Relaxed structures from a DFT study of an N vacancy near the interface of Al2O3 on GaN(0001)

They can include metastable forms and reference structures, such as a clean host or a free molecule. Learned potentials proposed many of the starting structures, and made any amorphous part.

A periodic cell (Al52Ga75H4N74O79, net moment 1 μB), relaxed in r2SCAN:
284
Lattice="11.4785 0 0 -0.4415 11.47 0 -0.3313 -0.3754 23.6772" pbc="T T T"
N 7.879 5.501 0.035
N 0.808 10.087 0.045
N 8.758 2.466 0.113
N 2.531 4.021 0.095
N 10.978 4.795 0.142
N 4.773 6.264 0.147
N 6.982 8.561 0.146
N 6.557 0.187 0.227
N 0.351 1.691 0.203
N 1.707 7.071 0.245
N 3.926 9.389 0.17
N 10.069 7.836 0.301
N 9.171 10.895 0.287
Ga 5.171 1.492 0.674
Ga 2.169 2.208 0.716
Ga 7.367 3.743 0.674
Ga 4.324 4.476 0.749
Ga 2.558 10.637 0.742
Ga 10.491 3.015 0.779
Ga 1.244 5.269 0.831
Ga 9.589 6.007 0.809
Ga 6.574 6.755 0.762
Ga 3.514 7.588 0.773
Ga 5.69 9.841 0.814
Ga 10.983 11.337 0.808
Ga 8.317 0.74 0.853
Ga 0.37 8.354 0.85
Ga 8.703 9.088 0.887
N 5.191 1.448 2.664
N 2.117 2.225 2.688
N 10.518 2.981 2.73
N 7.402 3.731 2.675
N 4.311 4.497 2.712
N 6.557 6.791 2.721
N 3.515 7.594 2.692
N 5.679 9.872 2.75
N 2.546 10.634 2.708
N 8.305 0.699 2.779
N 1.25 5.318 2.788
N 9.623 6.014 2.756
N 0.392 8.312 2.797
N 8.746 9.091 2.809
N 10.972 11.369 2.753
Ga 3.434 0.949 3.345
Ga 5.642 3.222 3.333
Ga 4.79 6.279 3.333
Ga 3.898 9.383 3.346
Ga 6.521 0.198 3.366
Ga 0.362 1.698 3.369
Ga 8.737 2.492 3.374
Ga 2.548 4.005 3.384
Ga 10.957 4.761 3.398
Ga 7.85 5.499 3.361
Ga 10.078 7.796 3.392
Ga 6.973 8.573 3.397
Ga 0.81 10.099 3.42
Ga 9.191 10.885 3.402
Ga 1.792 7.097 3.459
N 6.511 0.184 5.315
N 3.399 0.95 5.306
N 0.342 1.666 5.327
N 8.725 2.463 5.33
N 5.618 3.225 5.294
N 2.485 4.051 5.346
N 10.904 4.725 5.346
N 7.824 5.509 5.313
N 4.749 6.288 5.288
N 10.043 7.784 5.338
N 6.963 8.586 5.34
N 3.869 9.379 5.298
N 9.183 10.873 5.35
N 0.783 10.018 5.366
Ga 3.36 7.563 5.813
Ga 5.171 1.445 5.947
Ga 4.288 4.508 5.925
Ga 6.513 6.798 5.946
Ga 8.281 0.674 5.965
Ga 2.082 2.228 5.982
Ga 10.496 2.938 5.988
Ga 7.386 3.73 5.954
Ga 1.133 5.351 6.045
Ga 9.582 6.005 5.973
Ga 0.341 8.186 6.024
Ga 8.741 9.085 5.976
Ga 5.632 9.868 5.954
Ga 2.531 10.625 5.969
Ga -0.525 11.345 6
N 3.372 7.558 7.811
N 8.277 0.657 7.917
N 5.16 1.444 7.893
N 2.082 2.192 7.94
N 10.5 2.938 7.948
N 7.397 3.729 7.904
N 4.295 4.503 7.867
N 9.583 6.009 7.924
N 6.517 6.809 7.888
N 8.75 9.08 7.924
N 5.613 9.871 7.899
N 2.516 10.624 7.916
N -0.087 -0.107 7.952
N 1.19 5.237 8.015
N 0.326 8.303 7.973
Ga 8.718 2.439 8.547
Ga 5.617 3.228 8.504
Ga 4.731 6.303 8.455
Ga 6.96 8.61 8.511
Ga 3.837 9.341 8.505
Ga 6.492 0.194 8.554
Ga 3.41 0.923 8.58
Ga 0.334 1.659 8.632
Ga 2.559 3.965 8.551
Ga 10.871 4.732 8.601
Ga 7.815 5.521 8.559
Ga 1.656 7.043 8.586
Ga 10.04 7.774 8.597
Ga 0.778 10.077 8.615
Ga 9.18 10.87 8.581
N 5.616 3.249 10.432
N 4.756 6.324 10.386
N 6.972 8.664 10.442
N 6.467 0.246 10.502
N 3.386 0.917 10.536
N 8.724 2.443 10.485
N 2.59 3.966 10.511
N 7.793 5.529 10.522
N 10.05 7.745 10.548
N 3.835 9.361 10.454
N 9.202 10.88 10.527
N 0.331 1.627 10.628
N 10.853 4.735 10.572
N 1.684 7.022 10.567
N 0.788 10.013 10.579
Ga 7.377 3.713 11.05
Ga 1.21 5.206 11.002
Ga 5.61 9.917 11.05
Ga 4.364 4.56 11.062
Ga 6.487 6.868 11.061
Ga 3.472 7.583 11.086
Ga 8.755 9.105 11.094
Ga 8.26 0.659 11.181
Ga 5.128 1.519 11.173
Ga 2.111 2.204 11.202
Ga 10.46 2.917 11.15
Ga 2.527 10.601 11.198
Ga 9.514 6.013 11.282
Ga 0.324 8.231 11.253
Ga -0.525 11.263 11.299
H 8.283 0.596 12.714
O 1.102 5.025 12.837
O 6.567 7.389 12.827
O 7.311 3.367 12.875
O 4.773 4.788 12.904
O 3.87 7.507 12.886
O 9.061 8.961 12.923
O 5.31 9.998 12.866
O 4.765 1.95 12.952
O 1.829 2.446 13.04
O 10.392 2.999 13.087
O 9.018 6.131 13.14
O -0.261 10.703 13.094
O 2.547 10.833 13.082
O 0.216 7.851 13.162
Al 5.603 3.32 13.742
Al 8.123 7.671 13.658
Al 0.513 3.584 13.791
Al 5.281 8.389 13.802
Al 8.725 2.909 13.889
Al 4.023 6.066 13.916
Al 0.836 6.377 13.935
Al 4.152 10.906 13.94
Al 10.56 9.195 14.07
Al 1.126 11.135 14.295
Al 2.862 2.4 14.504
O 8.657 1.335 14.749
O -0.29 5.237 14.83
O 2.423 6.202 14.762
Al 9.339 5.743 14.917
O 6.959 8.625 14.85
O 5.545 0.471 15.005
O 4.121 3.616 14.988
O 4.243 9.428 14.973
O 5.075 6.862 15.061
O 9.651 7.63 15.103
O 3.062 0.743 15.204
O 0.423 0.785 15.168
O 6.649 2.984 15.226
O 8.975 4.023 15.186
O 0.714 9.626 15.23
O 9.441 10.248 15.215
Al 10.149 0.504 15.364
O 1.373 3.144 15.353
Al 7.029 1.178 15.588
O 7.525 5.948 15.651
Al 7.958 9.644 15.938
Al 6.496 7.323 16.124
Al 7.462 4.226 16.292
Al 4.508 0.847 16.495
Al 2.422 6.499 16.509
Al 0.634 1.978 16.626
Al -0.159 5.072 16.634
O 7.258 11.099 16.558
Al 4.349 3.974 16.72
Al 4.071 9.167 16.663
O 10.333 1.443 16.837
O 2.588 8.224 16.85
O 0.748 6.501 16.911
Al 0.98 9.111 16.889
O 9.728 5.835 16.959
Al 9.623 7.621 17.022
O 7.969 8.278 17.08
O 6.153 1.447 17.206
O 3.821 2.376 17.27
O 5.926 4.531 17.372
O 3.238 5.226 17.414
O 5.328 8.062 17.35
O 10.772 8.913 17.435
O -0.01 3.557 17.502
O 3.982 10.763 17.46
O 8.509 3.825 17.773
Al 9.572 2.467 18.022
Al 7.155 0.377 18.078
O 1.517 1.397 18.108
O 1.562 9.866 18.475
Al 9.067 5.369 18.695
O 8.503 1.197 18.758
Al 3.299 2.329 18.957
O 9.703 7.234 19.003
Al 5.079 7.687 19.067
Al 10.276 9.312 19.119
Al 1.538 -0.011 19.207
Al 5.899 4.643 19.203
O 2.137 3.686 19.337
O 5.913 10.806 19.252
O -0.623 11.029 19.313
Al 0.315 3.481 19.385
O 10.717 4.972 19.439
Al 2.933 5.327 19.372
O 4.655 6.02 19.428
O 3.755 8.826 19.43
O 8.688 10.132 19.355
Al 4.097 10.67 19.359
O 10.573 2.206 19.503
O 1.683 6.652 19.462
O 3.395 0.618 19.599
Al 1.949 8.456 19.65
Al 9.869 0.511 19.681
O 4.81 3.275 19.668
O 7.546 5.215 19.705
Al -0.188 6.675 19.814
O 6.51 8.103 19.935
Al 7.119 9.698 19.866
O 0.121 8.511 20.08
O 1.586 -0.271 21.144
O 6.746 2.097 21.345
O 0.547 3.634 21.314
O 3.052 5.139 21.3
O 3.987 10.643 21.32
O 9.334 0.637 21.415
O 5.821 4.774 21.519
O 2.049 8.662 21.47
O 3.409 2.298 21.561
Al 5.248 2.945 21.553
O 8.983 3.865 21.587
Al 7.619 5.136 21.648
O 10.798 6.322 21.56
O 7.251 9.768 21.636
Al 3.168 0.472 21.682
O 8.038 6.927 21.727
O 4.843 7.652 21.738
O 10.037 9.268 21.746
Al 0.485 9.598 21.77
Al 8.362 2.141 21.902
Al 2.241 3.654 21.882
Al 10.625 4.526 21.936
Al 6.647 8.076 21.886
Al 4.493 5.901 21.963
Al 3.679 9.02 21.995
Al 8.775 10.485 22.146
Al 9.646 7.531 22.151
H 6.261 -0.21 22.883
H 0 1.292 22.859
H 1.348 6.711 22.902
N 5.272 2.872 23.649
N 3.1 0.525 23.657

A periodic cell (Al52Ga75H4N74O79, charge -4, net moment 1 μB), relaxed in r2SCAN:
284
Lattice="11.4785 0 0 -0.4415 11.47 0 -0.3313 -0.3754 23.6772" pbc="T T T"
N 7.889 5.501 0.01
N 0.812 10.1 0.011
N 8.767 2.469 0.104
N 2.537 4.024 0.085
N 10.989 4.802 0.137
N 4.788 6.259 0.111
N 6.983 8.565 0.129
N 3.934 9.404 0.145
N 6.564 0.19 0.22
N 0.354 1.698 0.195
N 1.713 7.076 0.209
N 10.067 7.84 0.268
N 9.178 10.898 0.276
Ga 5.175 1.494 0.682
Ga 2.172 2.212 0.73
Ga 7.374 3.747 0.683
Ga 4.331 4.48 0.75
Ga 10.502 3.024 0.795
Ga 9.6 6.014 0.815
Ga 6.579 6.756 0.764
Ga 3.524 7.591 0.754
Ga 0.374 8.36 0.838
Ga 5.689 9.843 0.827
Ga 2.559 10.638 0.75
Ga 10.992 11.342 0.817
Ga 8.322 0.744 0.861
Ga 1.257 5.285 0.856
Ga 8.708 9.088 0.889
N 3.556 7.599 2.63
N 5.189 1.45 2.659
N 2.12 2.223 2.686
N 10.52 2.992 2.734
N 7.402 3.734 2.67
N 4.318 4.495 2.695
N 9.63 6.018 2.749
N 6.573 6.79 2.708
N 0.371 8.334 2.744
N 5.676 9.877 2.75
N 2.544 10.628 2.7
N 8.302 0.705 2.779
N 1.261 5.329 2.781
N 8.737 9.098 2.799
N 10.968 11.378 2.751
Ga 5.639 3.224 3.345
Ga 4.79 6.285 3.336
Ga 6.516 0.196 3.379
Ga 3.429 0.938 3.358
Ga 0.363 1.702 3.382
Ga 8.741 2.499 3.389
Ga 2.546 4.017 3.405
Ga 10.986 4.781 3.424
Ga 7.863 5.503 3.375
Ga 10.089 7.807 3.405
Ga 6.969 8.573 3.407
Ga 3.888 9.354 3.365
Ga 0.802 10.082 3.436
Ga 9.19 10.886 3.411
Ga 1.822 7.141 3.566
N 6.501 0.169 5.326
N 3.396 0.915 5.315
N 0.332 1.665 5.335
N 8.726 2.463 5.342
N 5.622 3.204 5.303
N 2.495 4.009 5.347
N 7.844 5.494 5.323
N 4.819 6.247 5.277
N 9.961 7.799 5.336
N 6.937 8.588 5.347
N 3.846 9.325 5.311
N 10.94 4.739 5.362
N 0.753 10.018 5.374
N 9.164 10.878 5.357
Ga 3.244 7.407 5.74
Ga 4.276 4.503 5.92
Ga 6.524 6.788 5.947
Ga 8.268 0.675 5.973
Ga 5.159 1.43 5.951
Ga 2.083 2.221 5.974
Ga 10.51 2.965 5.985
Ga 7.382 3.726 5.96
Ga 9.606 6.007 5.972
Ga 0.349 8.056 5.993
Ga 8.713 9.09 5.981
Ga 5.585 9.844 5.959
Ga 2.51 10.573 5.963
Ga 10.949 11.334 5.997
Ga 1.197 5.527 6.082
N 3.363 7.559 7.839
N 8.254 0.657 7.937
N 5.147 1.441 7.909
N 2.072 2.182 7.949
N 7.379 3.728 7.925
N 4.288 4.498 7.883
N 9.571 6.008 7.941
N 6.507 6.809 7.903
N 8.722 9.085 7.942
N 5.595 9.876 7.919
N 2.5 10.615 7.928
N -0.112 -0.103 7.961
N 10.478 2.939 7.958
N 0.29 8.32 8.016
N 1.171 5.215 8.112
Ga 4.706 6.312 8.447
Ga 8.705 2.439 8.548
Ga 5.598 3.225 8.515
Ga 6.937 8.61 8.516
Ga 3.816 9.32 8.503
Ga 6.471 0.192 8.569
Ga 3.394 0.908 8.572
Ga 0.317 1.661 8.616
Ga 2.543 3.962 8.551
Ga 10.863 4.73 8.61
Ga 7.805 5.524 8.56
Ga 1.635 7.046 8.569
Ga 10.027 7.78 8.598
Ga 0.754 10.072 8.609
Ga 9.162 10.869 8.582
N 4.742 6.322 10.399
N 6.436 0.254 10.544
N 8.706 2.437 10.503
N 5.598 3.238 10.468
N 2.588 3.955 10.532
N 7.773 5.525 10.541
N 6.951 8.664 10.461
N 3.82 9.358 10.477
N 9.18 10.879 10.542
N 3.372 0.908 10.551
N 0.304 1.622 10.627
N 10.827 4.73 10.606
N 1.667 7.02 10.599
N 10.024 7.74 10.571
N 0.77 10.018 10.596
Ga 1.195 5.198 10.984
Ga 10.446 2.914 11.149
Ga 7.364 3.709 11.052
Ga 4.348 4.565 11.066
Ga 6.466 6.867 11.057
Ga 3.45 7.576 11.09
Ga 8.737 9.101 11.092
Ga 5.585 9.915 11.059
Ga 8.242 0.655 11.188
Ga 5.08 1.527 11.208
Ga 2.081 2.195 11.163
Ga 0.308 8.228 11.243
Ga 2.509 10.592 11.195
Ga 9.497 6.008 11.287
Ga -0.541 11.263 11.293
H 8.266 0.596 12.725
O 1.113 4.989 12.849
O 6.542 7.382 12.839
O 7.296 3.349 12.896
O 4.797 4.822 12.914
O 3.851 7.504 12.909
O 9.034 8.964 12.939
O 5.299 9.985 12.893
O 4.628 2.049 13.031
O 1.82 2.384 13.014
O 10.402 2.975 13.116
O -0.281 10.686 13.106
O 2.541 10.824 13.1
O 8.985 6.132 13.169
O 0.191 7.841 13.188
Al 8.098 7.668 13.651
Al 5.61 3.378 13.763
Al 0.557 3.522 13.772
Al 5.263 8.371 13.803
Al 8.737 2.909 13.886
Al 4.003 6.059 13.934
Al 0.822 6.355 13.918
Al 4.134 10.87 13.967
Al 10.546 9.178 14.06
Al 1.115 11.131 14.272
Al 3.001 2.37 14.363
O 8.655 1.342 14.762
O -0.306 5.262 14.847
O 2.399 6.21 14.779
Al 9.33 5.752 14.926
O 6.948 8.616 14.863
O 5.553 0.466 14.987
O 4.132 3.681 15.001
O 4.233 9.407 14.999
O 0.429 0.789 15.136
O 5.061 6.855 15.08
O 9.64 7.641 15.126
O 3.093 0.748 15.203
O 8.959 4.028 15.189
O 0.724 9.643 15.241
O 9.441 10.248 15.221
Al 10.16 0.502 15.342
O 6.634 2.986 15.251
O 1.432 3.129 15.321
Al 7.027 1.178 15.584
O 7.509 5.942 15.677
Al 7.961 9.634 15.936
Al 6.485 7.319 16.132
Al 7.459 4.222 16.309
Al 4.505 0.851 16.49
Al 2.399 6.492 16.523
O 7.253 11.088 16.548
Al 0.676 1.976 16.577
Al -0.176 5.066 16.634
Al 4.352 3.986 16.732
Al 4.059 9.154 16.688
O 10.359 1.424 16.817
O 2.568 8.218 16.865
Al 0.978 9.143 16.895
O 9.714 5.839 16.959
O 0.743 6.465 16.979
Al 9.621 7.627 17.032
O 7.965 8.28 17.092
O 6.158 1.432 17.202
O 3.842 2.384 17.281
O 5.933 4.526 17.399
O 3.25 5.241 17.422
O 5.325 8.057 17.358
O 10.775 8.92 17.439
O -0.022 3.534 17.47
O 3.989 10.764 17.454
O 8.527 3.814 17.771
Al 9.619 2.471 17.991
Al 7.175 0.374 18.069
O 1.515 1.38 18.069
O 1.571 9.883 18.468
O 8.527 1.205 18.725
Al 9.076 5.366 18.689
Al 3.342 2.343 18.976
O 9.709 7.243 18.996
Al 5.085 7.69 19.079
Al 10.277 9.311 19.132
Al 1.545 0.005 19.196
Al 5.914 4.648 19.239
O 5.925 10.814 19.244
O 2.146 3.686 19.296
O 8.685 10.142 19.312
O -0.618 11.028 19.311
Al 0.331 3.486 19.372
O 10.745 4.981 19.381
Al 2.943 5.327 19.371
O 4.664 6.024 19.427
O 3.763 8.838 19.397
Al 4.106 10.682 19.355
O 10.595 2.205 19.487
O 1.709 6.658 19.471
O 3.407 0.626 19.569
Al 1.961 8.465 19.639
Al 9.877 0.518 19.667
O 4.826 3.274 19.671
O 7.568 5.223 19.695
Al -0.169 6.674 19.792
O 6.527 8.109 19.917
Al 7.131 9.703 19.858
O 0.139 8.505 20.055
O 1.599 -0.258 21.118
O 6.768 2.109 21.313
O 0.561 3.659 21.285
O 3.07 5.125 21.277
O 3.994 10.653 21.292
O 9.333 0.637 21.391
O 2.065 8.687 21.443
O 3.406 2.299 21.527
O 5.84 4.779 21.474
O 10.795 6.316 21.524
Al 5.266 2.941 21.575
O 9.004 3.867 21.563
O 7.265 9.774 21.619
Al 3.171 0.478 21.696
Al 7.639 5.142 21.663
O 8.043 6.936 21.7
O 4.845 7.66 21.697
O 10.036 9.274 21.691
Al 0.498 9.615 21.769
Al 8.375 2.148 21.905
Al 2.247 3.656 21.895
Al 4.505 5.902 21.947
Al 6.654 8.083 21.892
Al 10.64 4.529 21.955
Al 3.69 9.034 21.993
Al 9.652 7.533 22.132
Al 8.786 10.492 22.147
H 6.268 -0.208 22.876
H 0.004 1.299 22.85
H 1.347 6.7 22.867
N 3.106 0.528 23.643
N 5.28 2.873 23.619

A periodic cell (Al52Ga75H4N74O79, charge -3), relaxed in r2SCAN:
284
Lattice="11.4785 0 0 -0.4415 11.47 0 -0.3313 -0.3754 23.6772" pbc="T T T"
N 7.896 5.5 0.013
N 0.821 10.082 0.035
N 8.771 2.467 0.102
N 2.543 4.021 0.084
N 10.991 4.796 0.136
N 4.797 6.258 0.112
N 6.998 8.562 0.132
N 3.946 9.406 0.145
N 6.572 0.195 0.215
N 0.363 1.689 0.199
N 1.726 7.07 0.22
N 10.09 7.838 0.292
N 9.188 10.895 0.282
Ga 5.181 1.495 0.678
Ga 2.178 2.213 0.731
Ga 7.378 3.745 0.678
Ga 4.335 4.48 0.747
Ga 3.539 7.593 0.74
Ga 2.568 10.639 0.748
Ga 10.506 3.016 0.787
Ga 1.26 5.275 0.845
Ga 9.604 6.009 0.816
Ga 6.588 6.755 0.76
Ga 5.707 9.847 0.813
Ga 11.002 11.334 0.822
Ga 8.331 0.742 0.858
Ga 0.397 8.344 0.872
Ga 8.721 9.085 0.894
N 3.578 7.615 2.621
N 5.193 1.453 2.659
N 2.122 2.231 2.694
N 10.522 2.979 2.729
N 7.403 3.733 2.669
N 4.313 4.503 2.701
N 6.578 6.793 2.709
N 5.701 9.885 2.739
N 2.55 10.636 2.702
N 8.313 0.701 2.777
N 1.256 5.324 2.777
N 9.63 6.014 2.752
N 0.419 8.293 2.802
N 8.761 9.089 2.807
N 10.983 11.361 2.759
Ga 5.638 3.228 3.34
Ga 4.8 6.29 3.329
Ga 3.914 9.385 3.337
Ga 6.526 0.205 3.374
Ga 3.432 0.949 3.356
Ga 0.366 1.694 3.381
Ga 8.74 2.495 3.385
Ga 2.542 4.024 3.406
Ga 10.973 4.765 3.409
Ga 7.86 5.5 3.37
Ga 10.104 7.794 3.413
Ga 6.983 8.575 3.402
Ga 0.819 10.072 3.446
Ga 9.198 10.884 3.414
Ga 1.886 7.099 3.53
N 6.505 0.191 5.321
N 3.381 0.955 5.314
N 0.331 1.655 5.337
N 8.706 2.459 5.338
N 5.599 3.228 5.299
N 10.865 4.705 5.346
N 7.806 5.504 5.319
N 4.764 6.291 5.282
N 10.004 7.784 5.349
N 6.952 8.592 5.343
N 3.88 9.405 5.286
N 2.448 4.091 5.365
N 0.771 9.972 5.389
N 9.172 10.873 5.359
Ga 3.282 7.559 5.693
Ga 4.261 4.527 5.923
Ga 6.499 6.802 5.948
Ga 8.271 0.673 5.976
Ga 5.154 1.445 5.951
Ga 2.066 2.256 5.981
Ga 10.482 2.934 5.989
Ga 7.367 3.728 5.96
Ga 9.563 6.001 5.975
Ga 8.732 9.082 5.983
Ga 5.619 9.872 5.957
Ga 2.513 10.609 5.965
Ga -0.521 11.317 6.002
Ga 1.052 5.48 6.065
Ga 0.352 8.042 6.081
N 3.339 7.554 7.779
N 8.252 0.655 7.938
N 5.142 1.446 7.906
N 2.064 2.19 7.948
N 7.372 3.73 7.922
N 4.279 4.505 7.878
N 9.559 6.008 7.94
N 6.496 6.815 7.899
N 8.722 9.083 7.941
N 5.591 9.876 7.913
N 2.496 10.621 7.924
N -0.111 -0.106 7.961
N 10.472 2.937 7.958
N 0.283 8.318 8.046
N 1.163 5.225 8.063
Ga 4.695 6.319 8.437
Ga 5.591 3.229 8.515
Ga 2.534 3.969 8.547
Ga 6.935 8.614 8.517
Ga 3.809 9.32 8.487
Ga 6.466 0.196 8.571
Ga 3.391 0.916 8.574
Ga 0.311 1.66 8.621
Ga 8.697 2.438 8.553
Ga 10.853 4.729 8.61
Ga 7.792 5.524 8.563
Ga 1.631 7.043 8.582
Ga 10.011 7.776 8.617
Ga 0.754 10.079 8.622
Ga 9.16 10.868 8.587
N 4.733 6.328 10.386
N 6.431 0.256 10.54
N 3.368 0.91 10.548
N 8.702 2.439 10.504
N 5.591 3.242 10.463
N 2.579 3.961 10.521
N 7.767 5.527 10.54
N 6.947 8.667 10.459
N 3.814 9.353 10.458
N 9.177 10.879 10.544
N 0.301 1.621 10.627
N 10.829 4.732 10.597
N 1.666 7.017 10.592
N 10.018 7.74 10.578
N 0.767 10.017 10.598
Ga 1.192 5.199 10.999
Ga 7.358 3.711 11.054
Ga 4.342 4.57 11.06
Ga 6.46 6.87 11.056
Ga 3.448 7.579 11.094
Ga 8.731 9.104 11.101
Ga 5.578 9.916 11.056
Ga 8.236 0.656 11.19
Ga 5.077 1.529 11.207
Ga 2.078 2.198 11.164
Ga 10.443 2.914 11.152
Ga 0.304 8.227 11.249
Ga 2.508 10.592 11.194
Ga 9.492 6.007 11.292
Ga -0.545 11.263 11.301
H 8.257 0.594 12.727
O 6.54 7.385 12.836
O 7.297 3.352 12.894
O 4.792 4.822 12.905
O 1.113 4.995 12.852
O 3.849 7.505 12.907
O 9.034 8.961 12.943
O 5.286 9.988 12.885
O 4.634 2.044 13.025
O 1.821 2.395 13.012
O 10.402 2.982 13.112
O -0.283 10.685 13.108
O 2.537 10.82 13.092
O 8.988 6.13 13.167
O 0.194 7.839 13.184
Al 8.096 7.666 13.654
Al 5.61 3.375 13.761
Al 0.555 3.529 13.78
Al 5.261 8.378 13.805
Al 8.736 2.911 13.889
Al 4.007 6.06 13.933
Al 0.826 6.358 13.927
Al 4.127 10.882 13.97
Al 10.545 9.176 14.067
Al 1.116 11.123 14.275
Al 2.996 2.37 14.368
O 8.664 1.342 14.761
O -0.3 5.255 14.849
O 2.405 6.209 14.779
Al 9.335 5.751 14.928
O 6.949 8.618 14.863
O 5.564 0.466 14.987
O 4.135 3.68 14.996
O 4.234 9.414 14.998
O 0.439 0.781 15.149
O 5.063 6.858 15.078
O 9.647 7.639 15.125
O 3.107 0.737 15.19
O 6.641 2.986 15.248
O 8.963 4.028 15.19
O 0.726 9.631 15.239
O 9.445 10.247 15.224
Al 10.167 0.502 15.349
O 1.437 3.122 15.322
Al 7.037 1.178 15.584
O 7.514 5.945 15.673
Al 7.963 9.635 15.938
Al 6.488 7.32 16.132
Al 7.463 4.224 16.308
Al 4.518 0.85 16.488
Al 2.408 6.495 16.523
Al 0.681 1.979 16.586
Al -0.168 5.073 16.638
O 7.261 11.09 16.552
Al 4.356 3.985 16.729
Al 4.066 9.158 16.687
O 10.365 1.435 16.82
O 2.58 8.219 16.868
Al 0.983 9.13 16.895
O 9.719 5.839 16.961
O 0.746 6.482 16.965
Al 9.625 7.627 17.034
O 7.969 8.28 17.091
O 6.165 1.436 17.203
O 3.844 2.381 17.272
O 5.935 4.528 17.396
O 3.251 5.238 17.424
O 5.33 8.058 17.361
O 10.778 8.92 17.441
O -0.004 3.544 17.476
O 3.995 10.766 17.458
O 8.529 3.816 17.774
Al 9.614 2.469 17.997
Al 7.178 0.375 18.071
O 1.53 1.387 18.081
O 1.575 9.877 18.471
O 8.53 1.201 18.731
Al 9.079 5.367 18.692
Al 3.33 2.336 18.963
O 9.715 7.241 18.999
Al 5.092 7.69 19.081
Al 10.287 9.313 19.13
Al 1.553 -0.001 19.201
Al 5.916 4.645 19.234
O 5.931 10.811 19.248
O 2.15 3.687 19.306
O 8.697 10.139 19.327
O -0.609 11.031 19.312
Al 0.334 3.486 19.373
O 10.745 4.98 19.395
Al 2.947 5.327 19.372
O 4.668 6.024 19.432
O 3.769 8.836 19.41
Al 4.112 10.681 19.358
O 10.597 2.207 19.489
O 1.71 6.656 19.47
O 3.408 0.623 19.579
Al 1.965 8.463 19.644
Al 9.884 0.517 19.671
O 4.824 3.272 19.667
O 7.569 5.224 19.698
Al -0.168 6.675 19.799
O 6.535 8.106 19.923
Al 7.139 9.701 19.861
O 0.142 8.506 20.065
O 1.603 -0.268 21.131
O 6.768 2.103 21.317
O 0.564 3.651 21.29
O 3.073 5.127 21.282
O 4.001 10.653 21.298
O 9.342 0.636 21.398
O 3.413 2.297 21.537
O 5.845 4.775 21.478
O 10.807 6.316 21.536
O 2.071 8.677 21.453
Al 5.266 2.938 21.566
O 9.006 3.865 21.565
O 7.273 9.772 21.624
Al 3.177 0.476 21.694
Al 7.644 5.141 21.658
O 8.059 6.935 21.712
O 4.858 7.659 21.706
O 10.05 9.271 21.715
Al 0.505 9.604 21.78
Al 8.377 2.145 21.901
Al 2.253 3.654 21.89
Al 10.643 4.525 21.948
Al 4.513 5.9 21.943
Al 6.667 8.08 21.89
Al 3.699 9.033 21.988
Al 8.795 10.49 22.15
Al 9.668 7.531 22.15
H 6.277 -0.198 22.871
H 0.015 1.287 22.854
H 1.346 6.706 22.878
N 3.11 0.527 23.647
N 5.284 2.874 23.623
